Relaxed point defects in ZnGa2SiN4 (I-42m)

Each is one defect in a periodic cell, named by the atoms that it adds and removes. Nearby atoms may have rearranged, and its site needn't be the most stable one. Unless it was free, the lattice is the bulk crystal's, which may come from another functional.

One N vacancy (Ga24N47Si12Zn12, net moment 1 μB), relaxed in r2SCAN:
95
Lattice="-6.7096 -6.7096 -4.3117 6.7096 -6.7096 -4.3117 17.8922 -17.8922 0" pbc="T T T"
Si 15.672 -29.083 -8.607
Si 6.716 -20.116 -8.491
N 12.176 -25.591 -7.587
N 10.175 -23.591 -7.583
N 1.242 -14.645 -7.591
N -1.212 -12.187 -7.573
Ga 15.687 -26.875 -6.466
Ga 13.43 -24.609 -6.471
Ga 17.896 -24.612 -6.464
Ga 11.181 -22.359 -6.471
Ga 8.95 -15.669 -6.468
Ga 4.44 -15.632 -6.471
Ga 6.702 -13.43 -6.469
Ga 2.162 -13.28 -6.512
Ga 0.15 -11.268 -6.492
Ga 8.942 -20.133 -6.445
Ga 6.695 -17.886 -6.44
N 14.435 -25.858 -5.36
N 12.434 -23.356 -5.366
N 16.903 -23.365 -5.356
N 14.427 -21.347 -5.391
N 12.418 -18.878 -5.368
N 3.412 -14.361 -5.381
N 7.949 -14.425 -5.354
N 5.462 -12.421 -5.357
N -0.939 -10.009 -5.371
N 18.894 -25.849 -5.343
N 9.949 -21.371 -5.339
N 7.946 -18.887 -5.336
N 5.448 -16.87 -5.343
N 9.951 -16.895 -5.342
N 3.454 -9.964 -5.339
Si 13.443 -22.342 -4.352
Zn 2.146 -11.268 -4.35
Zn 11.186 -24.602 -4.328
Zn 15.67 -24.615 -4.328
Si 17.887 -22.373 -4.301
Zn 11.187 -20.12 -4.319
Zn 15.644 -20.126 -4.309
Zn 20.129 -20.133 -4.3
Si 8.951 -17.895 -4.304
Si 13.417 -17.888 -4.32
Si 17.881 -17.88 -4.305
Zn 2.225 -15.638 -4.319
Zn 6.702 -15.65 -4.307
Zn 11.2 -15.646 -4.307
Si 4.444 -13.408 -4.331
Si 8.949 -13.422 -4.318
Zn -2.223 -11.19 -4.315
Zn 6.706 -11.177 -4.318
Si 0.008 -8.973 -4.32
Si 4.465 -8.954 -4.31
Si -4.467 -8.942 -4.314
Zn 2.237 -6.724 -4.288
N 16.893 -21.363 -3.274
N 21.373 -21.378 -3.269
N 12.455 -21.328 -3.326
N 9.948 -18.897 -3.268
N 14.413 -18.88 -3.276
N 7.951 -16.895 -3.277
N 12.421 -16.898 -3.272
N 5.445 -14.403 -3.291
N 9.948 -14.419 -3.28
N 3.44 -12.416 -3.291
N 7.951 -12.418 -3.289
N 1.001 -9.975 -3.281
N 5.475 -9.935 -3.269
N 9.944 -9.946 -3.281
N -0.995 -7.971 -3.282
N 3.487 -7.955 -3.255
N 0.992 -5.477 -3.264
N -3.427 -5.444 -3.339
N 14.413 -14.461 -3.204
N 12.373 -12.421 -3.199
Ga 13.426 -20.125 -2.16
Ga 17.891 -20.126 -2.159
Ga 15.653 -17.889 -2.155
Ga 8.953 -15.66 -2.166
Ga 6.701 -13.407 -2.181
Ga 4.464 -11.176 -2.169
Ga 8.942 -11.18 -2.161
Ga 6.722 -8.927 -2.152
Ga -2.238 -4.466 -2.163
Ga 2.236 -4.477 -2.151
Ga 13.41 -15.693 -2.11
Ga 11.147 -13.432 -2.112
Ga 4.494 -6.702 -2.143
N 16.642 -19.141 -1.044
N 14.668 -16.674 -1.005
N 12.176 -14.666 -1.017
N 10.165 -12.17 -1.02
N 7.705 -10.179 -1.042
N 5.771 -7.653 -1.014
N 3.239 -5.715 -1.039
N 1.239 -3.228 -1.039
